Relaxed surfaces of Ag2HgGeTe3S (Cm)

Miller indices refer to the conventional cell with roughly a = 9.0 Å, b = 8.9 Å, c = 7.5 Å, beta = 125.7°. A slab's termination, or an adsorbate's site, needn't be the most stable one. Unless it was free, the lattice is the bulk crystal's, which may come from another functional.

A (20-1) slab (6 Ag, 3 Ge, 3 Hg, 3 S and 9 Te atoms), relaxed in r2SCAN+rVV10 with the first 8 atoms held:
24
Lattice="7.4557 0 0 -2.4104 7.0553 0 0 0 25.5222" pbc="T T F"
Te 2.521 0.673 11.457
Te 5.224 4.453 11.457
Ge 0.21 5.182 11.815
Hg 5.06 1.713 11.875
Ag 1.358 2.039 13.497
Ag 3.555 5.111 13.497
S 1.175 4.491 13.683
Te 6.448 0.72 14.065
Te 2.661 0.934 6.916
Te 5.022 4.235 6.916
Ge 5.129 1.664 7.431
Hg -0.147 5.437 7.922
Ag 1.1 1.49 9.153
Ag 3.991 5.533 9.153
S 6.088 0.978 9.318
Te 1.543 4.228 9.749
Te 2.632 0.894 15.797
Te 5.05 4.275 15.797
Ge 5.097 1.686 16.14
Hg 0.115 5.25 16.678
Ag 0.879 1.971 17.56
Ag 3.464 5.586 17.56
S 6.09 0.976 17.948
Te 1.457 4.29 18.797

A (111) slab (8 Ag, 4 Ge, 4 Hg, 4 S and 12 Te atoms), relaxed in r2SCAN+rVV10 with the first 12 atoms held:
32
Lattice="6.0771 0 0 -2.8212 10.9064 0 0 0 27.3095" pbc="T T F"
Hg 1.374 10.879 11.389
Te -0.002 8.473 11.543
Ag 1.448 6.142 12.05
S -0.043 4.289 12.702
Ge 1.256 2.517 12.97
Te 0.058 0.272 13.353
Ag -1.135 8.993 13.957
Te 2.788 7.273 14.19
Hg 4.308 5.023 14.768
Te 2.932 2.617 14.921
Ag 4.382 0.286 15.428
S 0.07 9.339 16.081
Te -0.545 8.071 7.267
Te -0.44 3.512 7.606
Ag 1.451 9.497 8.094
Hg 0.924 5.757 8.31
Ag 0.914 1.817 9.125
S 3.231 10.389 9.355
Ge -1.722 8.454 9.559
Te 3.187 6.135 9.94
Ag -0.79 4.02 10.287
Te 2.876 2.378 10.888
Ge 1.406 7.582 16.405
Te 0.174 5.32 16.8
Ag 2.05 3.29 17.442
Te -0.202 1.471 17.502
Hg -1.64 9.865 18.249
Ag 4.071 5.559 18.349
Te 2.632 7.827 18.669
Ge 3.865 1.723 19.038
S 3.145 3.665 19.653
Te 0.081 10.69 20.27

A (221) slab (10 Ag, 5 Ge, 5 Hg, 5 S and 15 Te atoms), relaxed in r2SCAN+rVV10 with the first 8 atoms held:
40
Lattice="6.0771 0 0 0.3218 17.0997 0 0 0 23.3439" pbc="T T F"
Ag 1.335 0.918 11.546
Te 5.962 3.303 11.51
Te 5.818 8.012 11.713
Te 0.267 12.006 11.664
Ge 1.465 14.282 11.732
Hg 1.262 5.692 11.834
Ag 1.895 9.745 11.824
S 6.243 16.072 11.82
Te 5.883 16.139 6.707
Te 0.172 7.844 6.823
Te 5.606 3.696 7.362
S 6.013 11.789 7.446
Hg 0.785 1.145 7.806
Ge 0.97 9.985 7.865
Ag 0.895 14.014 7.933
Ag 1.188 5.703 8.21
Ag 4.829 7.321 9.107
Te 3.049 9.634 9.309
Ag 5.456 16.201 9.411
Te 3.086 1.274 9.455
Ge 4.216 3.623 9.532
Te 2.989 14.561 9.605
S 3.107 5.562 9.734
Hg 4.242 12.121 9.791
Te 2.786 1.724 13.814
Te 2.979 13.911 13.836
Te 3.165 5.652 13.943
S 3.331 9.866 13.851
Ge 4.462 7.917 13.983
Hg 4.411 16.234 13.982
Ag 5.065 3.552 14.091
Ag 5.082 11.935 14.118
Ge 0.736 1.688 15.333
Hg 1.398 10.254 15.434
Ag 0.951 5.568 15.497
Ag 0.92 14.321 15.569
Te 5.823 7.896 16.134
Te 6.001 16.719 16.286
S 6.11 3.448 16.369
Te 5.985 12.103 16.69

A (11-1) slab (6 Ag, 3 Ge, 3 Hg, 3 S and 9 Te atoms), relaxed in r2SCAN+rVV10 with the first 8 atoms held:
24
Lattice="6.0771 0 0 -3.0469 6.8047 0 0 0 29.2683" pbc="T T F"
Te -0.259 1.421 12.615
Ge 1.353 6.117 13.163
Te 3.028 4.192 13.493
Ag 1.895 1.857 14.295
S 0.053 6.593 14.89
Hg -1.672 4.63 15.864
Te 0.267 2.715 16.394
Ag 4.591 0.656 16.653
Te -0.677 4.681 7.14
Te 0.09 0.474 7.923
Ge 4.759 2.642 8.435
Ag 1.743 4.924 8.482
S 2.789 2.757 9.399
Hg 1.212 0.402 10.452
Te 0.246 5.429 10.901
Ag 4.434 3.443 11.149
Te 2.981 5.505 18.08
Ge 1.472 3.438 18.587
Te 2.948 1.29 18.949
S 0.162 3.905 20.33
Ag -1.451 5.961 20.362
Hg 4.922 1.398 20.849
Ag 1.811 5.162 21.532
Te 0.377 0.122 22.645

A (111) slab (16 Ag, 8 Ge, 8 Hg, 8 S and 24 Te atoms), relaxed in r2SCAN+rVV10 with the first 22 atoms held:
64
Lattice="6.0771 0 0 0.4347 21.8128 0 0 0 27.9136" pbc="T T F"
Hg 1.262 5.829 11.993
Hg 4.517 16.735 11.993
Te 5.962 3.423 12.147
Te 3.141 14.329 12.147
Ag 1.335 1.092 12.654
Ag 4.591 11.999 12.654
S 3.1 10.145 13.306
S 6.356 21.051 13.306
Ge 4.4 8.373 13.574
Ge 1.578 19.28 13.574
Te 3.201 6.128 13.957
Te 0.38 17.035 13.957
Ag 4.829 3.943 14.561
Ag 2.008 14.849 14.561
Te 2.675 2.223 14.794
Te 5.931 13.129 14.794
Hg 1.374 10.879 15.372
Hg 4.63 21.785 15.372
Te 6.075 8.473 15.525
Te 3.254 19.379 15.525
Ag 1.448 6.142 16.032
Ag 4.704 17.049 16.032
Te 4.13 18.553 7.296
Te 5.235 3.069 7.829
Te 2.869 13.923 7.94
Te 2.735 9.314 8.212
Ag 4.509 16.039 8.356
Hg 5.697 0.478 8.452
Ag 1.354 4.14 8.724
Te 6.22 19.626 8.791
Hg 4.125 11.545 8.92
Ag 2.254 17.641 9.079
Ag 4.021 7.604 9.769
S 3.054 5.272 9.936
S 0.381 16.154 9.924
Ge 1.488 14.242 10.104
Ge 4.154 3.34 10.247
Te 2.873 1.088 10.388
Te 0.308 11.955 10.566
Ag 2.362 9.858 10.886
Ag 5.174 20.892 11.091
Te 3.033 19.059 11.427
Te 6.005 8.22 11.485
S 6.019 4.286 16.71
S 3.214 15.178 16.708
Ge 1.275 2.513 17.015
Ge 4.508 13.357 17.017
Te 3.282 11.108 17.427
Te 6.078 0.282 17.45
Ag 2.267 20.045 18
Te 2.938 7.254 18.143
Ag 5.171 9.082 18.058
Hg 1.075 15.782 18.153
Te 6.1 18.285 18.222
Hg 4.358 4.703 18.884
Ag 3.857 0.356 19.009
Ag 1.104 11.369 18.981
Te 2.51 2.71 19.281
Te 5.773 13.667 19.263
Ge 3.695 18.141 19.509
Ge 0.929 7.529 19.667
S 3.402 20.205 20.224
S 0.191 9.471 20.272
Te 6.025 5.61 20.914

A (221) slab (16 Ag, 8 Ge, 8 Hg, 8 S and 24 Te atoms), relaxed in r2SCAN+rVV10 with the first 23 atoms held:
64
Lattice="6.0771 0 0 0.3218 17.0997 0 0 0 29.8083" pbc="T T F"
Te 5.818 8.012 11.713
Ge 1.465 14.282 11.732
Hg 1.262 5.692 11.834
Ag 1.895 9.745 11.824
S 6.243 16.072 11.82
Ag 4.591 11.61 13.701
Te 3.141 13.995 13.664
Te 3.201 5.598 13.818
Te 2.675 1.604 13.868
Ge 4.4 7.874 13.887
Ag 4.829 3.336 13.979
S 3.1 9.664 13.974
Hg 4.517 16.384 13.989
Te 6.075 7.586 15.819
Ag 1.448 5.202 15.856
Ge 1.256 1.466 16.042
Te 5.931 12.295 16.022
Te 0.38 16.289 15.973
S 6.034 3.256 16.129
Hg 1.374 9.975 16.144
Ag 2.008 14.028 16.134
Te 2.932 1.178 17.974
Ag 4.704 15.893 18.01
Te 5.883 16.113 6.712
Te 0.18 7.812 6.806
Te 5.619 3.667 7.302
S 6.007 11.748 7.441
Hg 0.798 1.126 7.797
Ge 0.968 9.943 7.866
Ag 0.881 13.976 7.925
Ag 1.206 5.658 8.171
Ag 4.86 7.308 9.108
Te 3.046 9.595 9.325
Te 3.12 1.267 9.427
Ag 5.455 16.169 9.416
Ge 4.249 3.621 9.489
Te 2.98 14.522 9.59
S 3.124 5.548 9.692
Hg 4.258 12.092 9.756
Ag 1.36 0.909 11.455
Te 5.943 3.295 11.482
Te 0.272 11.978 11.668
Te 2.852 5.84 18.22
Ge 4.524 12.125 18.222
Hg 4.451 3.551 18.338
Ag 4.867 7.76 18.271
Te 3.152 9.937 18.316
S 3.217 13.949 18.326
S 0.274 7.689 20.304
Te 6.008 11.816 20.348
Te 6.173 16.661 20.29
Te 0.19 3.503 20.472
Ge 1.482 5.779 20.462
Hg 1.471 14.08 20.47
Ag 2.052 1.384 20.576
Ag 1.875 9.737 20.801
Ge 4.137 16.65 21.827
Hg 4.472 8.095 21.943
Ag 4.02 3.463 21.984
Ag 3.961 12.217 22.097
Te 2.79 5.769 22.652
S 3.122 1.326 22.842
Te 2.973 14.613 22.818
Te 3.047 9.968 23.241
